Relaxed point defects in LuGaO3 (P63cm)

Each is one defect in a periodic cell, named by the atoms that it adds and removes. Nearby atoms may have rearranged, and its site needn't be the most stable one. Unless it was free, the lattice is the bulk crystal's, which may come from another functional.

One interstitial Ga atom (Ga19Lu18O54, charge +1), loosely relaxed in r2SCAN:
91
Lattice="8.9001 5.1385 0 0 10.277 0 0 0 11.6146" pbc="T T T"
Lu 8.888 5.155 0.016
Lu 2.963 1.738 0.407
Lu 5.908 3.441 0.406
Lu 5.92 6.862 0.471
Lu 2.957 8.587 0.477
Lu 8.893 8.579 0.469
Lu 8.882 12.009 0.476
O 5.066 11.775 0.924
O 2.076 3.6 1.229
O 4.74 5.139 1.228
O 2.048 6.726 1.269
O 7.969 6.747 1.292
O 5.082 8.918 1.348
O 1.834 10.307 1.289
O 7.953 13.84 1.288
O 7.535 10.333 1.351
Ga 5.792 10.519 2.276
O 2.969 1.794 2.907
O 0.121 3.403 2.897
O 5.856 3.463 2.907
O 5.889 6.732 2.897
O 0.014 6.813 2.929
O 2.992 8.53 2.928
Ga 2.019 3.444 3.151
Ga 4.903 5.11 3.151
Ga 1.964 6.868 3.175
Ga 7.894 6.879 3.18
Ga 1.998 10.299 3.174
Ga 7.878 13.695 3.174
Ga 4.89 8.275 3.312
Ga 8.183 10.177 3.309
O 2.953 5.158 3.437
Ga 4.82 12.202 3.425
O 8.898 15.412 3.415
O 6.471 9.336 3.641
O 7.819 7.008 5.035
O 2.157 10.303 5.035
O 7.795 13.559 5.035
O 1.918 3.284 5.052
O 5.094 5.119 5.053
O 1.881 7.014 5.055
O 4.74 8.344 5.149
O 8.2 10.34 5.145
O 4.848 12.15 5.24
Lu 2.956 5.153 5.803
Lu 8.89 5.151 5.752
Lu 5.965 10.218 5.774
Lu 2.938 1.725 6.339
Lu 0.033 3.427 6.296
Lu 5.933 3.451 6.339
Lu 5.914 6.822 6.295
Lu 0.022 6.886 6.323
Lu 2.919 8.558 6.325
O 6.853 8.682 7.041
O 0.873 1.551 7.096
O 3.849 3.608 7.116
O 1.176 5.145 7.114
O 7.115 5.156 7.096
O 3.855 6.69 7.115
O 0.863 8.775 7.1
O 4.109 10.263 7.055
O 6.853 11.846 7.057
O 0.002 3.435 8.748
O 0.027 6.881 8.741
O 5.924 6.853 8.748
O 2.924 8.554 8.74
O 2.937 1.723 8.756
O 5.938 3.455 8.756
Ga 6.946 8.522 8.923
Ga 3.894 10.269 8.908
Ga 6.957 12.035 8.91
Ga 0.967 1.719 8.987
Ga 3.933 3.461 8.975
Ga 0.976 5.161 8.992
Ga 6.926 5.159 8.987
Ga 3.94 6.872 8.993
Ga 0.973 8.587 8.998
O 5.936 10.267 9.081
O 2.937 5.188 9.294
O 8.891 5.152 9.296
O 4.012 3.322 10.825
O 7.009 8.409 10.818
O 3.757 10.232 10.771
O 7.055 12.135 10.773
O 1.035 1.882 10.875
O 0.749 5.157 10.879
O 6.749 5.182 10.875
O 4.057 7.067 10.879
O 1.06 8.437 10.894
Lu 5.924 10.283 11.208
Lu 2.945 5.172 11.588

One interstitial Ga atom (Ga19Lu18O54, charge +2, atomic moments summing to 0.8 μB), loosely relaxed in r2SCAN:
91
Lattice="8.9001 5.1385 0 0 10.277 0 0 0 11.6146" pbc="T T T"
Lu 8.889 5.154 0.01
Lu 2.931 1.743 0.398
Lu 5.922 3.47 0.399
Lu 5.925 6.866 0.46
Lu 2.95 8.583 0.464
Lu 8.887 8.577 0.46
Lu 8.888 12.011 0.464
O 5.058 11.79 1.06
O 2.06 3.599 1.239
O 4.749 5.152 1.238
O 2.047 6.727 1.269
O 7.972 6.741 1.296
O 5.077 8.911 1.344
O 1.835 10.301 1.294
O 7.541 10.333 1.344
O 7.959 13.837 1.294
Ga 5.813 10.48 2.163
O 2.957 1.792 2.894
O 0.079 3.421 2.9
O 5.864 3.471 2.895
O 0.016 6.803 2.925
O 5.894 6.777 2.9
O 2.996 8.524 2.925
Ga 1.99 3.457 3.153
Ga 4.906 5.141 3.153
Ga 7.909 6.85 3.178
Ga 1.971 6.857 3.176
Ga 1.987 10.278 3.175
Ga 7.902 13.692 3.175
Ga 4.865 8.28 3.337
Ga 8.192 10.202 3.336
O 2.954 5.154 3.432
O 0.002 10.268 3.415
Ga 4.761 12.302 3.358
O 6.339 9.568 3.663
O 1.916 3.278 5.042
O 5.1 5.117 5.042
O 7.817 7.011 5.027
O 2.16 10.289 5.027
O 7.807 13.548 5.027
O 1.885 7.008 5.054
O 4.764 8.334 5.165
O 8.197 10.316 5.164
O 4.878 12.1 5.151
Lu 2.96 5.146 5.803
Lu 8.895 5.143 5.758
Lu 5.964 10.218 5.845
Lu 2.943 1.714 6.314
Lu 0.039 3.415 6.305
Lu 5.941 3.445 6.313
Lu 5.919 6.81 6.305
Lu 0.03 6.876 6.324
Lu 2.926 8.549 6.323
O 0.89 1.54 7.089
O 3.866 3.578 7.098
O 1.184 5.138 7.123
O 7.118 5.137 7.088
O 3.855 6.68 7.123
O 6.866 8.658 7.056
O 0.871 8.763 7.1
O 4.1 10.27 7.061
O 6.852 11.858 7.061
O 0.022 6.877 8.75
O 2.931 8.557 8.749
O 2.936 1.724 8.757
O 0.009 3.421 8.755
O 5.938 3.456 8.757
O 5.931 6.84 8.755
Ga 6.957 8.501 8.927
Ga 3.878 10.273 8.914
Ga 6.961 12.053 8.914
Ga 0.972 1.712 8.983
Ga 3.942 3.447 8.975
Ga 0.982 5.151 8.998
Ga 6.93 5.151 8.983
Ga 3.946 6.862 8.998
Ga 0.975 8.585 8.996
O 5.938 10.266 9.063
O 2.951 5.164 9.298
O 8.892 5.151 9.292
O 4.03 3.294 10.844
O 7 8.424 10.822
O 3.773 10.265 10.788
O 7.019 12.138 10.789
O 1.033 1.878 10.879
O 0.754 5.154 10.882
O 6.755 5.18 10.878
O 4.055 7.06 10.883
O 1.058 8.439 10.893
Lu 5.926 10.283 11.185
Lu 2.947 5.168 11.59

O in place of one Lu atom (Ga18Lu17O55, charge +1, atomic moments summing to 1.8 μB), loosely relaxed in r2SCAN:
90
Lattice="8.9001 5.1385 0 0 10.277 0 0 0 11.6146" pbc="T T T"
Lu 5.929 10.275 0.01
Lu 2.964 1.769 0.389
Lu 0.048 3.452 0.386
Lu 5.951 6.808 0.407
Lu 2.924 8.562 0.414
Lu 8.886 12.03 0.449
Lu 5.975 13.72 0.438
O 0.112 0.203 0.694
O 8.315 6.458 1.215
O 1.431 10.43 1.213
O 2.074 3.597 1.31
O 4.779 5.141 1.3
O 2.055 6.716 1.291
O 5 8.67 1.271
O 7.76 10.272 1.271
O 5.015 11.856 1.272
O 7.976 13.814 1.372
O 6.105 6.838 2.834
O 2.868 8.704 2.832
O 8.84 8.462 2.876
O 2.909 11.886 2.876
O 8.877 11.97 2.971
O 5.932 13.674 2.975
Ga 4.957 8.579 3.133
Ga 1.96 3.396 3.171
Ga 4.973 5.118 3.169
Ga 1.944 6.866 3.168
Ga 7.905 10.25 3.155
Ga 4.927 11.973 3.154
Ga 7.889 13.664 3.247
Ga 7.945 6.826 3.306
Ga 1.938 10.295 3.305
O 5.931 10.271 3.424
O 2.964 5.14 3.451
O 8.898 15.412 3.516
O 1.874 3.245 5.036
O 5.143 5.159 5.038
O 1.897 7.034 5.035
O 4.834 8.369 4.984
O 8.089 10.239 5.034
O 4.825 12.127 5.035
O 7.834 6.982 5.148
O 2.128 10.278 5.147
O 7.828 13.56 5.103
Lu 2.969 5.141 5.759
Lu 5.924 10.261 5.759
Lu 8.892 15.403 5.871
Lu 5.925 6.851 6.315
Lu 2.973 8.557 6.308
Lu 8.887 8.571 6.321
Lu 2.98 11.981 6.32
Lu 8.89 11.967 6.281
Lu 5.922 13.684 6.287
O 0.904 1.565 7.148
O 3.859 3.596 7.076
O 1.185 5.14 7.076
O 7.079 5.128 7.14
O 3.86 6.688 7.085
O 0.905 8.687 7.123
O 6.807 8.725 7.078
O 4.152 10.255 7.079
O 6.821 11.809 7.065
O 8.86 8.61 8.729
O 3.026 11.976 8.728
O 8.872 11.962 8.73
O 5.921 13.656 8.728
O 5.919 6.886 8.752
O 2.994 8.568 8.755
Ga 1.013 1.75 9.021
Ga 3.965 3.427 8.981
Ga 0.987 5.146 8.979
Ga 6.891 5.125 9.029
Ga 3.958 6.856 8.987
Ga 0.997 8.529 9.007
Ga 6.911 8.568 8.989
Ga 3.961 10.269 8.989
Ga 6.912 11.971 8.974
O 0.014 10.274 9.169
O 2.975 5.152 9.271
O 5.918 10.256 9.294
O 1.205 2.088 10.784
O 6.611 5.132 10.827
O 1.114 8.319 10.826
O 4.05 3.296 10.869
O 0.827 5.165 10.869
O 4.042 7.02 10.889
O 7.023 8.397 10.9
O 3.754 10.279 10.9
O 7.002 12.122 10.863
Lu 2.974 5.154 11.604

O in place of one Lu atom (Ga18Lu17O55, charge -1), loosely relaxed in r2SCAN:
90
Lattice="8.9001 5.1385 0 0 10.277 0 0 0 11.6146" pbc="T T T"
Lu 5.931 10.275 0.009
Lu 0.018 3.367 0.411
Lu 5.878 3.462 0.378
Lu 5.878 6.811 0.379
Lu 0.02 6.907 0.412
Lu 2.923 8.591 0.443
Lu 2.923 11.959 0.442
O 8.624 5.137 0.785
O 2.047 3.578 1.303
O 4.731 5.136 1.31
O 7.956 6.342 1.269
O 2.046 6.695 1.305
O 5.031 8.685 1.27
O 7.777 10.275 1.266
O 5.032 11.865 1.27
O 7.956 14.204 1.267
O 2.083 10.274 1.411
O 6.01 6.842 2.918
O 8.829 8.433 2.856
O 8.827 12.114 2.856
O 6.01 13.705 2.916
O 3.01 1.779 3.038
O 3.011 8.492 3.039
Ga 7.889 10.274 3.128
Ga 1.977 3.409 3.178
Ga 4.962 5.136 3.174
Ga 1.977 6.863 3.179
Ga 4.956 8.528 3.157
Ga 2.07 10.274 3.224
Ga 4.956 12.018 3.157
Ga 7.922 6.789 3.266
Ga 7.921 13.759 3.265
O 5.923 10.273 3.421
O 2.959 5.135 3.467
O 0.037 10.273 3.52
O 5.128 5.137 5.043
O 4.896 8.396 5.048
O 8.123 10.276 4.986
O 4.896 12.155 5.047
O 1.847 3.288 5.054
O 1.847 6.987 5.055
O 7.834 6.978 5.122
O 2.164 10.275 5.091
O 7.833 13.572 5.122
Lu 5.948 10.275 5.747
Lu 2.953 5.138 5.772
Lu 0.016 10.274 5.878
Lu 5.933 6.858 6.315
Lu 2.986 8.554 6.28
Lu 8.899 8.567 6.314
Lu 2.985 11.997 6.28
Lu 8.898 11.984 6.314
Lu 5.933 13.692 6.314
O 0.932 1.592 7.109
O 3.855 3.595 7.075
O 1.163 5.137 7.091
O 7.064 5.136 7.113
O 3.854 6.678 7.076
O 0.933 8.682 7.109
O 6.837 8.745 7.065
O 4.162 10.277 7.056
O 6.835 11.805 7.065
O 5.921 6.918 8.71
O 3.007 8.586 8.707
O 8.865 8.584 8.739
O 3.005 11.969 8.708
O 8.863 11.969 8.737
O 5.922 13.634 8.71
Ga 0.976 1.664 9.034
Ga 3.948 3.411 8.976
Ga 0.961 5.139 8.993
Ga 6.962 5.135 9.019
Ga 3.947 6.865 8.976
Ga 0.974 8.613 9.033
Ga 6.922 8.572 8.979
Ga 3.973 10.276 8.962
Ga 6.922 11.978 8.979
O 8.892 5.139 9.159
O 2.935 5.138 9.259
O 5.964 10.276 9.278
O 6.41 5.137 10.748
O 1.175 2.037 10.813
O 4.016 6.99 10.85
O 1.176 8.234 10.811
O 3.812 10.275 10.839
O 4.014 3.286 10.851
O 0.776 5.136 10.887
O 7.007 8.391 10.888
O 7.009 12.159 10.888
Lu 2.935 5.139 11.595

O in place of one Lu atom (Ga18Lu17O55, charge -3), loosely relaxed in r2SCAN:
90
Lattice="8.9001 5.1385 0 0 10.277 0 0 0 11.6146" pbc="T T T"
Lu 2.916 5.111 0.002
Lu 5.984 6.928 0.447
Lu 2.916 1.771 0.504
Lu 5.966 3.46 0.506
Lu 0.015 6.769 0.495
Lu 2.973 8.592 0.451
O 8.099 7.281 0.617
O 4.807 5.19 1.294
O 2.094 6.74 1.302
O 5.004 8.747 1.311
O 1.81 10.28 1.315
O 5.006 11.89 1.295
O 8.044 13.801 1.291
O 2.221 3.614 1.364
O 7.634 10.422 1.358
O 7.907 6.158 1.604
O 5.955 3.454 2.975
O 0.059 6.847 3.024
O 5.942 6.942 3.025
O 2.968 8.581 2.998
O 2.959 11.961 3.027
Ga 7.929 10.248 3.149
Ga 1.941 3.428 3.155
Ga 4.963 5.187 3.161
Ga 1.999 6.872 3.19
O 8.876 8.53 3.158
Ga 4.93 8.601 3.195
Ga 1.987 10.277 3.206
Ga 4.938 12.011 3.168
Ga 7.954 13.693 3.17
Ga 7.904 6.91 3.31
O 2.989 5.193 3.496
O 5.897 10.291 3.501
O 0.052 10.239 3.571
O 1.925 3.308 5.062
O 5.132 5.174 5.05
O 1.91 7.026 5.087
O 4.861 8.43 5.093
O 2.178 10.284 5.103
O 8.07 10.301 5.063
O 4.871 12.165 5.056
O 7.838 13.553 5.064
O 7.821 6.967 5.157
Lu 2.979 5.16 5.785
Lu 0.024 10.263 5.831
Lu 5.937 10.303 5.791
Lu 2.997 1.737 6.277
Lu 0.015 3.445 6.253
Lu 5.946 3.443 6.258
Lu 0.009 6.863 6.277
Lu 5.924 6.854 6.312
Lu 2.981 8.582 6.311
O 0.929 1.593 7.076
O 3.901 3.617 7.054
O 1.166 5.143 7.085
O 7.097 5.128 7.062
O 3.851 6.714 7.093
O 0.926 8.72 7.092
O 6.844 8.735 7.07
O 4.147 10.282 7.08
O 6.846 11.878 7.052
O 3.052 12.03 8.642
O 5.943 3.445 8.712
O 5.917 6.81 8.666
O 2.987 8.591 8.749
O 8.893 8.573 8.735
O 8.89 12.033 8.687
Ga 6.905 8.615 8.941
Ga 1.015 1.732 8.954
Ga 3.987 3.436 8.975
Ga 0.995 5.149 8.985
Ga 6.909 5.144 8.972
Ga 3.967 6.854 9.002
Ga 0.99 8.578 8.993
Ga 3.981 10.33 8.999
Ga 6.939 12.046 8.972
O 3.014 5.119 9.215
O 8.852 5.136 9.181
O 5.943 10.414 9.175
O 1.349 1.616 10.711
O 6.596 8.466 10.689
O 6.746 5.13 10.843
O 0.905 5.333 10.786
O 7.031 12.189 10.849
O 4.077 3.29 10.853
O 4.014 6.982 10.867
O 1.077 8.465 10.851
O 3.832 10.293 10.866
Lu 0.04 0.084 11.552
Lu 5.985 10.299 11.601

O in place of one Lu atom (Ga18Lu17O55, charge -5), loosely relaxed in r2SCAN:
90
Lattice="8.9001 5.1385 0 0 10.277 0 0 0 11.6146" pbc="T T T"
Lu 3.003 5.12 0.015
Lu 6.082 6.804 0.12
Lu 5.927 10.297 0.051
Lu 0.023 3.367 0.479
Lu 0.027 6.893 0.486
Lu 2.956 8.542 0.523
Lu 2.914 11.929 0.46
Lu 5.974 13.712 0.524
O 2.101 3.551 1.348
O 4.856 5.212 1.323
O 7.85 6.828 1.347
O 5.08 8.616 1.302
O 7.778 10.281 1.336
O 5.012 11.849 1.34
O 2.09 6.643 1.373
O 1.935 10.249 1.373
O 7.946 13.739 1.367
O 0.05 3.411 3.01
O 5.89 3.424 3.036
O 3.001 8.519 3.037
O 2.981 11.994 3.049
O 0.031 6.829 3.06
Ga 1.994 3.384 3.231
Ga 4.985 5.153 3.217
Ga 1.996 6.825 3.212
O 5.93 6.826 3.218
Ga 7.886 6.843 3.204
Ga 4.971 8.497 3.181
Ga 1.984 10.267 3.206
Ga 7.956 10.259 3.194
Ga 4.926 11.998 3.227
Ga 7.912 13.699 3.2
O 3.004 5.087 3.496
O 5.939 10.266 3.476
O 8.896 15.411 3.512
O 1.903 3.221 5.124
O 5.139 5.101 5.135
O 1.908 6.971 5.053
O 7.87 6.982 5.132
O 4.861 8.414 5.09
O 8.109 10.228 5.064
O 2.119 10.292 5.101
O 4.858 12.118 5.119
O 7.807 13.578 5.09
Lu 2.983 5.1 5.791
Lu 5.957 10.238 5.793
Lu 8.89 5.135 5.868
Lu 0.017 6.82 6.273
Lu 2.96 8.54 6.283
Lu 0.038 3.432 6.389
Lu 5.885 6.873 6.394
Lu 2.981 11.964 6.414
Lu 5.93 13.676 6.359
O 3.749 6.656 7.042
O 0.914 8.63 7.048
O 6.881 11.78 7.046
O 3.857 3.59 7.123
O 1.226 5.195 7.056
O 6.887 8.727 7.061
O 4.16 10.211 7.057
O 0.916 1.541 7.232
O 7.053 5.139 7.191
O 5.566 7.245 8.626
O 0.023 3.67 8.672
O 2.961 8.589 8.696
O 3.176 11.934 8.72
O 8.88 11.933 8.731
O 5.927 13.521 8.675
Ga 4.022 3.343 9.043
Ga 1.023 5.165 9.032
Ga 3.835 6.879 9
Ga 1.064 8.413 9.049
Ga 6.99 8.476 9.004
Ga 4.014 10.253 8.994
Ga 6.916 11.924 8.991
Ga 0.68 1.589 9.149
Ga 7.188 5.081 9.089
O 0.164 9.959 9.247
O 2.977 5.122 9.286
O 5.926 10.305 9.264
O 7.762 6.801 9.462
O 6.313 4.943 10.683
O 1.288 2.118 10.782
O 1.329 8.009 10.828
O 4.048 3.247 10.919
O 0.859 5.131 10.934
O 4.007 6.982 10.899
O 7.023 8.641 10.927
O 3.81 10.218 10.896
O 7.028 12.115 10.895

O in place of one Lu atom (Ga18Lu17O55, charge -2, atomic moments summing to 0.9 μB), loosely relaxed in r2SCAN:
90
Lattice="8.9001 5.1385 0 0 10.277 0 0 0 11.6146" pbc="T T T"
Lu 2.898 5.099 0.008
Lu 5.978 10.302 0.01
Lu 5.931 6.902 0.416
O 8.315 7.414 0.431
Lu 2.926 1.757 0.522
Lu 5.942 3.439 0.496
Lu 0.006 6.77 0.503
Lu 2.969 8.578 0.464
O 4.812 5.187 1.296
O 2.086 6.729 1.307
O 5.013 8.715 1.307
O 1.787 10.265 1.306
O 5.009 11.87 1.304
O 8.025 13.856 1.286
O 2.208 3.601 1.368
O 8.025 6.468 1.448
O 7.634 10.413 1.367
O 5.944 3.44 2.964
O 0.05 6.879 3.007
O 6 6.905 2.972
O 2.973 8.582 2.989
O 2.954 11.95 3.011
O 8.882 8.558 3.142
Ga 1.944 3.436 3.163
Ga 4.964 5.169 3.172
Ga 1.993 6.876 3.196
Ga 4.943 8.581 3.194
Ga 1.978 10.281 3.197
Ga 7.929 10.267 3.159
Ga 4.929 11.993 3.18
Ga 7.932 13.709 3.166
Ga 7.923 6.954 3.326
O 2.994 5.195 3.496
O 8.893 5.184 3.504
O 5.887 10.276 3.501
O 1.92 3.302 5.066
O 5.137 5.173 5.056
O 1.9 7.016 5.09
O 4.868 8.402 5.081
O 2.147 10.276 5.088
O 8.066 10.309 5.066
O 4.866 12.159 5.061
O 7.84 13.574 5.056
O 7.814 6.996 5.173
Lu 2.98 5.157 5.79
Lu 0.008 10.276 5.812
Lu 5.929 10.293 5.791
Lu 5.94 3.439 6.261
Lu 0.013 3.456 6.267
Lu 5.921 6.853 6.33
Lu 2.978 8.57 6.296
Lu 2.993 12.003 6.28
Lu 8.898 12.006 6.279
O 0.922 1.588 7.084
O 3.894 3.6 7.067
O 1.163 5.149 7.101
O 7.095 5.127 7.078
O 3.852 6.708 7.102
O 0.923 8.727 7.086
O 6.841 8.737 7.091
O 4.137 10.272 7.087
O 6.83 11.87 7.064
O 5.938 3.443 8.737
O 5.923 6.82 8.7
O 3.033 12.014 8.67
O 8.877 12.033 8.686
O 2.983 8.572 8.753
O 8.896 8.562 8.757
Ga 1.007 1.729 8.957
Ga 3.977 3.431 8.986
Ga 0.989 5.15 8.996
Ga 6.91 5.135 8.98
Ga 3.958 6.839 9.005
Ga 0.992 8.555 8.978
Ga 6.926 8.601 8.961
Ga 3.978 10.309 9.006
Ga 6.93 12.03 8.98
O 3.015 5.116 9.227
O 8.857 5.117 9.193
O 5.946 10.371 9.208
O 1.314 1.625 10.74
O 0.891 5.325 10.796
O 1.086 8.434 10.844
O 6.683 8.447 10.75
O 4.06 3.278 10.866
O 6.758 5.148 10.864
O 4.03 6.977 10.878
O 3.822 10.278 10.875
O 7.023 12.179 10.859
Lu 0.044 10.264 11.509

O in place of one Lu atom (Ga18Lu17O55, charge -4, atomic moments summing to 0.9 μB), loosely relaxed in r2SCAN:
90
Lattice="8.9001 5.1385 0 0 10.277 0 0 0 11.6146" pbc="T T T"
Lu 3.013 5.126 0.026
Lu 6.105 6.795 0.117
Lu 5.924 10.303 0.066
Lu 2.869 11.918 0.432
Lu 0.015 3.397 0.519
Lu 0.034 6.908 0.483
Lu 2.972 8.539 0.529
Lu 5.961 13.7 0.543
O 2.105 3.55 1.341
O 4.86 5.225 1.33
O 5.097 8.6 1.302
O 7.775 10.309 1.343
O 4.972 11.842 1.336
O 2.097 6.652 1.369
O 7.85 6.833 1.356
O 1.939 10.23 1.373
O 7.94 13.735 1.367
O 0.054 3.429 3.022
O 5.889 3.416 3.037
O 3.012 8.515 3.047
O 2.958 1.715 3.054
O 0.053 6.836 3.063
Ga 2 3.393 3.231
Ga 4.986 5.154 3.214
Ga 2.011 6.827 3.222
Ga 7.897 6.843 3.2
Ga 4.979 8.502 3.183
Ga 1.986 10.261 3.208
Ga 7.961 10.276 3.201
Ga 4.909 11.995 3.22
Ga 7.918 13.693 3.198
O 5.938 6.828 3.266
O 3.003 5.095 3.505
O 0 10.268 3.511
O 5.942 10.269 3.473
O 1.915 3.244 5.131
O 5.128 5.088 5.131
O 1.934 6.97 5.083
O 7.901 6.987 5.122
O 4.866 8.435 5.102
O 8.108 10.25 5.074
O 2.131 10.279 5.11
O 4.847 12.117 5.114
O 7.82 13.562 5.09
Lu 2.991 5.105 5.808
Lu 5.953 10.261 5.79
Lu 0.002 10.257 5.856
Lu 0.026 6.829 6.283
Lu 5.945 6.858 6.287
Lu 2.984 8.552 6.292
Lu 5.932 13.669 6.34
Lu 0.042 3.438 6.353
Lu 2.966 11.964 6.4
O 3.867 3.573 7.137
O 1.229 5.187 7.084
O 3.834 6.669 7.079
O 0.932 8.642 7.078
O 6.89 8.732 7.06
O 4.163 10.243 7.079
O 6.88 11.787 7.064
O 0.881 1.54 7.207
O 7.065 5.126 7.161
O 5.647 7.178 8.594
O 0.044 3.611 8.684
O 2.997 8.574 8.694
O 3.083 11.936 8.742
O 8.886 11.937 8.734
O 5.953 13.549 8.679
Ga 3.994 3.35 9.045
Ga 1.021 5.156 9.039
Ga 3.85 6.858 9.015
Ga 7.001 8.592 8.993
Ga 3.985 10.266 8.998
Ga 6.936 11.928 8.997
Ga 0.658 1.618 9.107
Ga 7.134 4.947 9.071
Ga 1.067 8.452 9.05
O 2.983 5.122 9.288
O 0.127 9.992 9.257
O 5.933 10.297 9.253
O 7.574 6.756 9.406
O 6.312 4.928 10.703
O 1.147 2.065 10.8
O 1.341 8.027 10.813
O 4.027 3.233 10.909
O 0.864 5.126 10.927
O 4.044 6.988 10.873
O 7.046 8.643 10.911
O 3.812 10.219 10.885
O 7.02 12.114 10.889

O in place of one Ga atom (Ga17Lu18O55, charge +1, atomic moments summing to 1.8 μB), loosely relaxed in r2SCAN:
90
Lattice="8.9001 5.1385 0 0 10.277 0 0 0 11.6146" pbc="T T T"
Lu 2.964 5.155 0.007
Lu 2.963 8.595 0.372
Lu 5.927 6.858 0.507
Lu 8.892 8.562 0.45
Lu 8.893 11.998 0.491
Lu 5.939 13.703 0.488
Lu 2.989 1.77 0.559
O 1.8 10.299 1.157
O 2.007 3.651 1.252
O 4.767 5.145 1.301
O 7.987 6.719 1.257
O 4.958 8.717 1.328
O 7.74 10.262 1.278
O 5.097 11.826 1.27
O 7.998 13.844 1.265
O 2.109 6.81 1.355
O 3.107 1.977 2.842
O 5.941 6.869 2.95
O 8.861 11.967 2.944
O 5.935 3.434 2.954
O 8.898 8.55 2.952
O 2.918 8.711 3.078
Ga 1.964 3.421 3.178
Ga 4.944 5.138 3.184
Ga 1.858 6.749 3.216
Ga 7.92 6.827 3.179
Ga 5.097 8.59 3.2
Ga 7.925 10.252 3.186
Ga 4.948 12.039 3.171
Ga 7.877 13.731 3.183
O 2.928 5.142 3.463
O 8.615 5.134 3.531
O 2.365 9.955 3.517
O 5.969 10.289 3.468
O 2.242 10.058 4.886
O 1.891 3.261 5.076
O 5.102 5.134 5.053
O 1.895 7.009 5.062
O 7.808 7.053 5.088
O 4.841 8.418 5.052
O 8.096 10.267 5.079
O 4.853 12.112 5.07
O 7.809 13.48 5.086
Lu 8.825 5.124 5.745
Lu 2.959 5.119 5.788
Lu 5.94 10.277 5.807
Lu 2.999 1.768 6.305
Lu 0.003 3.412 6.297
Lu 5.945 6.846 6.273
Lu 8.89 11.982 6.302
Lu 5.934 13.687 6.272
Lu 3.004 8.469 6.383
O 0.941 1.501 7.042
O 3.867 3.57 7.1
O 1.176 5.137 7.107
O 7.092 5.127 7.067
O 3.881 6.654 7.109
O 0.936 8.745 7.055
O 6.82 8.715 7.112
O 4.074 10.264 7.065
O 6.819 11.828 7.113
O 2.979 1.729 8.742
O 5.935 6.834 8.746
O 0.001 6.875 8.732
O 0.011 3.399 8.755
O 5.927 3.439 8.759
O 2.98 8.547 8.777
Ga 1.005 1.699 8.968
Ga 3.963 3.43 9.01
Ga 0.995 5.144 8.988
Ga 6.905 5.137 8.975
Ga 3.978 6.826 9.002
Ga 0.976 8.572 8.963
Ga 6.913 8.552 8.993
Ga 3.947 10.295 8.982
Ga 6.918 12.001 8.994
O 8.878 5.141 9.243
O 2.981 5.139 9.281
O 5.904 10.283 9.266
O 1.058 8.427 10.847
O 1.094 1.839 10.861
O 4.033 3.296 10.895
O 0.823 5.177 10.86
O 6.732 5.151 10.867
O 4.044 7.013 10.878
O 6.978 8.414 10.865
O 3.772 10.319 10.871
O 7.019 12.135 10.864
Lu 8.854 5.149 11.576
Lu 5.935 10.287 11.606

O in place of one Ga atom (Ga17Lu18O55, charge -1), loosely relaxed in r2SCAN:
90
Lattice="8.9001 5.1385 0 0 10.277 0 0 0 11.6146" pbc="T T T"
Lu 0.031 0.018 0.023
Lu 2.931 8.636 0.438
Lu 5.925 3.429 0.474
Lu 5.912 6.858 0.483
Lu 8.885 8.565 0.462
Lu 8.896 12.002 0.491
Lu 2.944 1.712 0.612
O 1.824 10.27 1.124
O 1.989 3.664 1.254
O 4.76 5.145 1.292
O 7.966 6.736 1.266
O 2.081 6.771 1.325
O 4.983 8.726 1.316
O 7.736 10.276 1.285
O 5.094 11.822 1.269
O 7.984 13.835 1.265
O 3.124 2.028 2.885
O 5.927 3.446 2.951
O 5.909 6.873 2.957
O 8.889 8.567 2.965
O 8.874 11.986 2.96
O 2.991 8.54 3.122
Ga 1.983 3.448 3.168
Ga 4.945 5.143 3.184
Ga 1.902 6.819 3.212
Ga 7.891 6.85 3.182
Ga 5.028 8.596 3.204
Ga 7.92 10.269 3.187
Ga 4.934 12.043 3.171
Ga 7.872 13.732 3.179
O 2.954 5.177 3.471
O 8.54 5.151 3.538
O 2.301 9.812 3.491
O 5.955 10.293 3.477
O 2.228 10.065 4.952
O 1.882 3.295 5.075
O 5.113 5.137 5.067
O 1.884 6.984 5.093
O 7.807 7.07 5.094
O 4.876 8.415 5.084
O 8.093 10.274 5.079
O 4.888 12.127 5.079
O 7.812 13.479 5.089
Lu 8.865 5.123 5.705
Lu 2.964 5.122 5.797
Lu 5.943 10.279 5.802
Lu 2.994 1.741 6.242
Lu 0.008 3.416 6.295
Lu 5.959 6.847 6.29
Lu 8.895 11.986 6.306
Lu 5.942 13.695 6.289
Lu 2.999 8.49 6.36
O 0.942 1.511 7.039
O 3.866 3.551 7.091
O 1.176 5.136 7.104
O 7.118 5.129 7.08
O 3.888 6.659 7.11
O 0.924 8.736 7.072
O 6.829 8.722 7.106
O 4.095 10.273 7.071
O 6.822 11.832 7.106
O 2.972 1.717 8.726
O 0.006 3.407 8.727
O 5.931 3.433 8.749
O 5.944 6.844 8.74
O 8.895 11.997 8.721
O 2.98 8.552 8.751
Ga 1.007 1.703 8.971
Ga 3.954 3.412 9.005
Ga 0.986 5.139 8.984
Ga 6.929 5.138 8.991
Ga 3.972 6.836 9.004
Ga 0.982 8.568 8.969
Ga 6.925 8.56 8.986
Ga 3.956 10.291 8.977
Ga 6.925 11.997 8.989
O 5.938 10.283 9.242
O 0.005 0.006 9.259
O 2.968 5.13 9.266
O 1.07 1.902 10.843
O 0.8 5.17 10.847
O 1.053 8.379 10.828
O 3.818 10.306 10.84
O 4.027 3.287 10.881
O 6.726 5.15 10.859
O 4.042 7.002 10.862
O 6.98 8.42 10.854
O 7.014 12.137 10.855
Lu 2.954 5.152 11.61
Lu 5.925 10.287 11.595
